Relaxed structures from a DFT study of a free-standing (001) film of 6 cation layers cut from polar orthorhombic (Pca21) ZrO2; polar axis c, at +3% biaxial strain, with 1 × (OH⁻ added on the positive face and H⁺ added on the negative face) per 28 Å² cell

They can include metastable forms, forms that only their symmetry keeps from distorting, and reference structures, such as a clean host or a free molecule. Many lattices were held, and may come from another functional. Learned potentials proposed many of the starting structures, and made any amorphous part.

A film (2 H, 25 O and 12 Zr atoms), relaxed in r2SCAN+rVV10:
39
Lattice="5.2141 0 0 0 5.4313 0 0 0 29.7" pbc="T T F"
H 1.475 2.078 7.019
O 2.177 1.413 7.159
O 0.216 3.442 7.799
O 4.55 0.562 8.321
Zr 3.822 2.41 8.414
Zr 1.144 5.232 8.447
O 2.662 3.938 9.291
O 2.248 1.245 9.662
O 4.673 2.141 10.375
O 0.405 4.736 10.356
Zr 3.792 0.196 10.755
Zr 1.37 2.857 10.828
O 2.787 4.17 11.924
O 2.415 1.451 12.086
O 4.811 0.649 12.66
O 0.433 3.363 12.711
Zr 3.869 2.502 13.258
Zr 1.376 5.23 13.25
O 2.423 1.194 14.542
O 2.806 3.913 14.46
O 4.857 1.98 15.115
O 0.38 4.691 15.106
Zr 3.831 0.138 15.716
Zr 1.426 2.856 15.727
O 2.718 4.262 16.934
O 2.475 1.515 17.049
O 4.864 0.635 17.576
O 0.377 3.374 17.591
Zr 1.373 5.211 18.207
Zr 3.975 2.407 18.307
O 2.777 3.861 19.376
O 2.413 1.11 19.525
O 4.911 1.863 20.137
O 0.282 4.546 20.157
Zr 1.551 2.828 20.666
Zr 3.663 5.363 20.726
O 2.655 4.114 21.858
O 2.574 1.468 21.999
H 2.98 2.013 22.681

A film (2 H, 25 O and 12 Zr atoms), relaxed in r2SCAN+rVV10:
39
Lattice="5.2141 0 0 0 5.4313 0 0 0 29.6" pbc="T T F"
H 1.487 2.112 6.983
O 2.188 1.448 7.127
O 0.224 3.481 7.765
O 4.56 0.6 8.297
Zr 3.831 2.447 8.382
Zr 1.155 5.268 8.418
O 2.672 3.974 9.26
O 2.26 1.283 9.631
O 4.686 2.182 10.345
O 0.419 4.774 10.328
Zr 3.807 0.238 10.725
Zr 1.384 2.896 10.8
O 2.803 4.21 11.895
O 2.431 1.491 12.055
O 4.829 0.69 12.629
O 0.45 3.403 12.686
Zr 3.885 2.54 13.229
Zr 1.392 5.271 13.222
O 2.825 3.956 14.435
O 2.443 1.235 14.508
O 4.876 2.019 15.084
O 0.4 4.736 15.082
Zr 3.846 0.181 15.691
Zr 1.441 2.899 15.697
O 2.743 4.297 16.918
O 2.497 1.557 17.004
O 4.879 0.682 17.558
O 0.392 3.415 17.56
Zr 1.382 5.245 18.181
Zr 3.975 2.458 18.275
O 2.79 3.904 19.362
O 2.439 1.175 19.467
O 4.902 1.908 20.139
O 0.299 4.582 20.12
Zr 1.559 2.893 20.679
Zr 3.668 5.43 20.667
O 2.619 4.213 21.829
O 2.512 1.444 21.989
H 2.094 0.845 22.617
